Relaxed structures: I41/amd Sn(100) on P63/mcm Sc5Ge3(10-10)

5 cells of Sn(100) on 2 of Sc5Ge3(10-10), with [010] along [0001]; the film is strained by +0.9% and −0.5% in the plane and −0.5% along its normal. The learned potential PET-MAD placed the film on the substrate, for up to three pairs of terminations. DFT then relaxed up to 6 Å on each side of the interface, with the rest of the substrate held and the rest of the film rigid, and the same atoms of each slab alone.

The interface (Ge24Sc40Sn40), relaxed in r2SCAN+rVV10:
104
Lattice="5.8889 0 0 0 15.8523 0 0 0 35.84" pbc="T T F"
Sc 4.408 2.246 6.549
Sc 4.408 10.172 6.549
Sc 1.474 5.685 6.554
Sc 1.474 13.611 6.554
Ge 1.47 2.982 6.651
Ge 4.42 4.944 6.657
Ge 1.47 10.909 6.651
Ge 4.42 12.87 6.657
Sc 1.47 0.973 8.285
Sc 4.415 6.955 8.285
Sc 1.47 8.899 8.285
Sc 4.415 14.881 8.285
Sc 0.001 3.963 8.9
Sc 2.945 3.964 8.9
Sc 0.001 11.889 8.9
Sc 2.945 11.89 8.9
Ge 4.42 1.541 9.209
Ge 1.476 6.386 9.215
Ge 4.42 9.467 9.209
Ge 1.476 14.312 9.215
Ge 1.475 2.403 10.764
Ge 4.419 5.523 10.767
Ge 1.475 10.329 10.764
Ge 4.419 13.45 10.767
Sc 0.002 0 11.151
Sc 2.946 0.001 11.153
Sc 0.002 7.926 11.151
Sc 2.946 7.927 11.153
Sc 4.417 3.008 11.777
Sc 1.472 4.918 11.777
Sc 4.417 10.935 11.777
Sc 1.472 12.844 11.777
Ge 4.417 0.846 13.43
Sc 1.472 2.054 13.43
Sc 4.417 5.872 13.43
Ge 1.472 7.08 13.43
Ge 4.417 8.772 13.43
Sc 1.472 9.98 13.43
Sc 4.417 13.799 13.43
Ge 1.472 15.006 13.43
Sc 4.436 3.009 15.077
Sc 1.491 4.918 15.077
Sc 4.376 10.938 15.105
Sc 1.432 12.841 15.105
Sc 0 0.031 15.745
Sc 0.01 7.941 15.708
Sc 2.945 7.895 15.745
Sc 2.954 15.839 15.708
Ge 1.585 2.416 16.113
Ge 4.531 5.512 16.113
Ge 1.425 10.328 16.153
Ge 4.369 13.452 16.153
Ge 4.404 1.58 17.558
Ge 1.46 6.348 17.559
Ge 4.405 9.474 17.556
Ge 1.461 14.306 17.556
Sc 0.133 3.852 18.009
Sc 3.078 4.076 18.007
Sc 2.81 11.858 18.045
Sc 5.755 11.922 18.043
Sc 1.579 0.988 18.542
Sc 4.524 6.94 18.542
Sc 1.434 8.829 18.622
Sc 4.378 14.951 18.622
Sn 3.746 9.817 20.409
Sn 0.804 13.967 20.408
Sn 2.047 3.344 20.648
Sn 5.577 1.352 20.747
Sn 4.992 4.588 20.65
Sn 0.83 10.867 20.703
Sn 3.776 12.916 20.703
Sn 2.635 6.583 20.75
Sn 2.899 0.231 21.068
Sn 5.843 7.701 21.068
Sn 2.678 2.772 23.536
Sn 5.624 5.161 23.538
Sn 3.293 12.199 23.549
Sn 3.058 9.065 23.565
Sn 0.349 11.584 23.551
Sn 0.113 14.718 23.567
Sn 5.655 2.017 23.665
Sn 2.712 5.914 23.665
Sn 0.091 8.516 23.804
Sn 3.034 15.268 23.804
Sn 2.95 0.603 26.569
Sn 0.006 0.989 26.568
Sn 2.95 3.774 26.569
Sn 0.006 4.16 26.568
Sn 2.95 6.944 26.569
Sn 0.006 7.33 26.568
Sn 2.95 10.115 26.569
Sn 0.006 10.501 26.568
Sn 2.95 13.285 26.569
Sn 0.006 13.671 26.568
Sn 0.004 2.354 29.302
Sn 2.946 2.386 29.299
Sn 0.004 5.525 29.302
Sn 2.946 5.556 29.299
Sn 0.004 8.695 29.302
Sn 2.946 8.727 29.299
Sn 0.004 11.866 29.302
Sn 2.946 11.897 29.299
Sn 0.004 15.036 29.302
Sn 2.946 15.068 29.299

The strained slab of I41/amd Sn(100) alone (Sn40), relaxed in r2SCAN+rVV10:
40
Lattice="5.8889 0 0 0 15.8523 0 0 0 21.6" pbc="T T F"
Sn 0.021 0.777 6.639
Sn 2.966 0.817 6.635
Sn 0.021 3.947 6.639
Sn 2.966 3.988 6.635
Sn 0.021 7.118 6.639
Sn 2.966 7.158 6.635
Sn 0.021 10.288 6.639
Sn 2.966 10.329 6.635
Sn 0.021 13.459 6.639
Sn 2.966 13.499 6.635
Sn 0.02 2.31 9.296
Sn 2.965 2.452 9.292
Sn 0.02 5.481 9.296
Sn 2.965 5.623 9.292
Sn 0.02 8.651 9.296
Sn 2.965 8.793 9.292
Sn 0.02 11.822 9.296
Sn 2.965 11.964 9.292
Sn 0.02 14.992 9.296
Sn 2.965 15.134 9.292
Sn 2.967 0.601 12.261
Sn 0.022 0.987 12.26
Sn 2.967 3.771 12.261
Sn 0.022 4.157 12.26
Sn 2.967 6.942 12.261
Sn 0.022 7.328 12.26
Sn 2.967 10.112 12.261
Sn 0.022 10.498 12.26
Sn 2.967 13.283 12.261
Sn 0.022 13.669 12.26
Sn 0.02 2.352 14.994
Sn 2.962 2.383 14.991
Sn 0.02 5.522 14.994
Sn 2.962 5.554 14.991
Sn 0.02 8.693 14.994
Sn 2.962 8.725 14.991
Sn 0.02 11.863 14.994
Sn 2.962 11.895 14.991
Sn 0.02 15.034 14.994
Sn 2.962 15.065 14.991

The interface (Ge24Sc40Sn40), relaxed in r2SCAN+rVV10:
104
Lattice="5.8889 0 0 0 15.8523 0 0 0 36" pbc="T T F"
Ge 1.477 2.271 6.546
Ge 4.425 5.652 6.548
Ge 1.477 10.198 6.546
Ge 4.425 13.578 6.548
Sc -0.001 0.003 6.987
Sc -0.001 7.929 6.987
Sc 2.945 7.922 6.986
Sc 2.945 15.848 6.986
Sc 4.407 3.044 7.4
Sc 1.461 4.881 7.393
Sc 4.407 10.97 7.4
Sc 1.461 12.807 7.393
Ge 4.414 0.907 9.213
Sc 1.468 2.044 9.213
Sc 4.416 5.883 9.215
Ge 1.469 7.018 9.212
Ge 4.414 8.834 9.213
Sc 1.468 9.97 9.213
Sc 4.416 13.809 9.215
Ge 1.469 14.944 9.212
Sc 4.412 3.022 10.866
Sc 1.472 4.904 10.866
Sc 4.412 10.948 10.866
Sc 1.472 12.83 10.866
Sc 0 0 11.481
Sc 2.945 0 11.481
Sc 0 7.926 11.481
Sc 2.945 7.926 11.481
Ge 1.472 2.405 11.893
Ge 4.417 5.522 11.893
Ge 1.472 10.331 11.893
Ge 4.417 13.448 11.893
Ge 4.417 1.559 13.358
Ge 1.472 6.368 13.358
Ge 4.417 9.485 13.358
Ge 1.472 14.294 13.358
Sc 0 3.963 13.769
Sc 2.945 3.963 13.769
Sc 0 11.889 13.769
Sc 2.945 11.889 13.769
Sc 1.472 0.971 14.404
Sc 4.417 6.956 14.404
Sc 1.472 8.868 14.397
Sc 4.417 14.911 14.397
Sc 4.417 9.813 16.024
Ge 1.472 11.017 16.004
Ge 4.417 12.762 16.004
Sc 1.472 13.966 16.023
Sc 4.417 1.923 16.069
Ge 1.472 3.118 16.093
Ge 4.417 4.809 16.093
Sc 1.472 6.004 16.069
Sc 1.472 0.962 17.792
Sc 4.417 6.965 17.792
Sc 1.472 8.988 17.875
Sc 4.416 14.792 17.874
Sc 0 11.89 18.218
Sc 2.945 11.89 18.218
Sc 0.001 3.964 18.485
Sc 2.945 3.963 18.486
Ge 4.418 1.52 18.635
Ge 1.473 6.407 18.635
Ge 4.417 9.582 18.591
Ge 1.473 14.197 18.59
Sn 1.473 2.219 20.625
Sn 4.417 5.708 20.626
Sn 1.472 11.309 20.755
Sn 4.417 12.471 20.756
Sn 1.474 8.27 20.95
Sn 4.417 15.511 20.95
Sn 4.419 8.659 21.088
Sn 1.473 15.122 21.087
Sn 4.417 2.753 21.163
Sn 1.473 5.174 21.163
Sn 1.476 10.496 23.631
Sn 4.417 13.287 23.632
Sn 4.42 10.158 23.74
Sn 1.472 13.625 23.74
Sn 4.417 0.529 23.802
Sn 1.472 1.045 23.81
Sn 4.423 6.884 23.812
Sn 1.478 7.402 23.802
Sn 4.421 3.861 23.899
Sn 1.477 4.069 23.9
Sn 1.475 2.189 26.652
Sn 4.419 2.575 26.652
Sn 1.475 5.36 26.652
Sn 4.419 5.746 26.652
Sn 1.475 8.53 26.652
Sn 4.419 8.916 26.652
Sn 1.475 11.701 26.652
Sn 4.419 12.086 26.652
Sn 1.475 14.871 26.652
Sn 4.419 15.257 26.652
Sn 1.47 0.801 29.382
Sn 4.417 0.77 29.386
Sn 4.417 3.94 29.386
Sn 1.47 3.972 29.382
Sn 1.47 7.142 29.382
Sn 4.417 7.111 29.386
Sn 1.47 10.313 29.382
Sn 4.417 10.281 29.386
Sn 1.47 13.483 29.382
Sn 4.417 13.452 29.386

The interface (Ge24Sc40Sn40), relaxed in r2SCAN+rVV10:
104
Lattice="5.8889 0 0 0 15.8523 0 0 0 35.84" pbc="T T F"
Sc 1.471 1.072 6.575
Sc 4.415 6.857 6.576
Sc 1.471 8.998 6.575
Sc 4.415 14.783 6.576
Sc 0.004 3.963 7.107
Sc 2.945 3.964 7.105
Sc 0.004 11.889 7.107
Sc 2.945 11.89 7.105
Ge 4.421 1.539 7.241
Ge 1.474 6.387 7.246
Ge 4.421 9.465 7.241
Ge 1.474 14.313 7.246
Ge 1.476 2.418 8.951
Ge 4.419 5.509 8.954
Ge 1.476 10.344 8.951
Ge 4.419 13.435 8.954
Sc 0 0.002 9.312
Sc 2.945 0.001 9.313
Sc 0 7.928 9.312
Sc 2.945 7.927 9.313
Sc 4.415 2.99 9.958
Sc 1.472 4.936 9.958
Sc 4.415 10.916 9.958
Sc 1.472 12.863 9.958
Ge 4.417 0.846 11.602
Sc 1.472 2.054 11.602
Sc 4.417 5.872 11.602
Ge 1.472 7.08 11.602
Ge 4.417 8.772 11.602
Sc 1.472 9.98 11.602
Sc 4.417 13.799 11.602
Ge 1.472 15.006 11.602
Sc 4.417 3.008 13.255
Sc 1.472 4.918 13.255
Sc 4.417 10.935 13.255
Sc 1.472 12.844 13.255
Sc 2.938 0.01 13.864
Sc 2.938 7.932 13.927
Sc 5.882 7.92 13.927
Sc 5.882 15.842 13.864
Ge 1.448 2.405 14.258
Ge 4.404 5.543 14.303
Ge 1.458 10.31 14.304
Ge 4.393 13.447 14.259
Ge 4.418 1.547 15.792
Ge 1.474 6.39 15.837
Ge 4.419 9.462 15.837
Ge 1.473 14.305 15.792
Sc 2.933 3.955 16.112
Sc 5.86 3.986 16.134
Sc 2.915 11.866 16.134
Sc 5.877 11.897 16.113
Sc 1.453 0.957 16.664
Sc 4.397 14.895 16.666
Sc 4.395 6.987 16.907
Sc 1.45 8.864 16.908
Ge 1.404 3.038 18.194
Ge 4.347 12.813 18.195
Ge 4.386 4.798 18.36
Ge 1.442 11.053 18.361
Sc 1.491 5.713 18.537
Sc 4.434 10.137 18.537
Sc 4.469 2.039 18.562
Sc 1.521 13.812 18.561
Sn 1.732 0.781 19.727
Sn 4.675 15.069 19.733
Sn 3.163 7.812 19.817
Sn 0.218 8.038 19.818
Sn 2.851 3.713 20.675
Sn 5.795 12.133 20.673
Sn 5.805 5.157 21.017
Sn 2.861 10.69 21.019
Sn 5.418 1.73 21.502
Sn 2.464 14.126 21.503
Sn 3.255 6.378 22.495
Sn 0.313 9.469 22.499
Sn 3.128 0.285 23.689
Sn 3.104 3.284 23.7
Sn 0.309 6.528 23.713
Sn 3.255 9.318 23.714
Sn 0.159 12.562 23.698
Sn 0.183 15.559 23.681
Sn 0.182 3.429 23.844
Sn 3.126 12.419 23.839
Sn 3.107 1.398 26.571
Sn 0.162 1.784 26.571
Sn 3.107 4.568 26.571
Sn 0.162 4.954 26.571
Sn 3.107 7.739 26.571
Sn 0.162 8.125 26.571
Sn 3.107 10.909 26.571
Sn 0.162 11.295 26.571
Sn 3.107 14.08 26.571
Sn 0.162 14.466 26.571
Sn 3.103 0.01 29.301
Sn 0.161 3.149 29.305
Sn 3.103 3.181 29.301
Sn 0.161 6.319 29.305
Sn 3.103 6.351 29.301
Sn 0.161 9.49 29.305
Sn 3.103 9.521 29.301
Sn 0.161 12.66 29.305
Sn 3.103 12.692 29.301
Sn 0.161 15.831 29.305
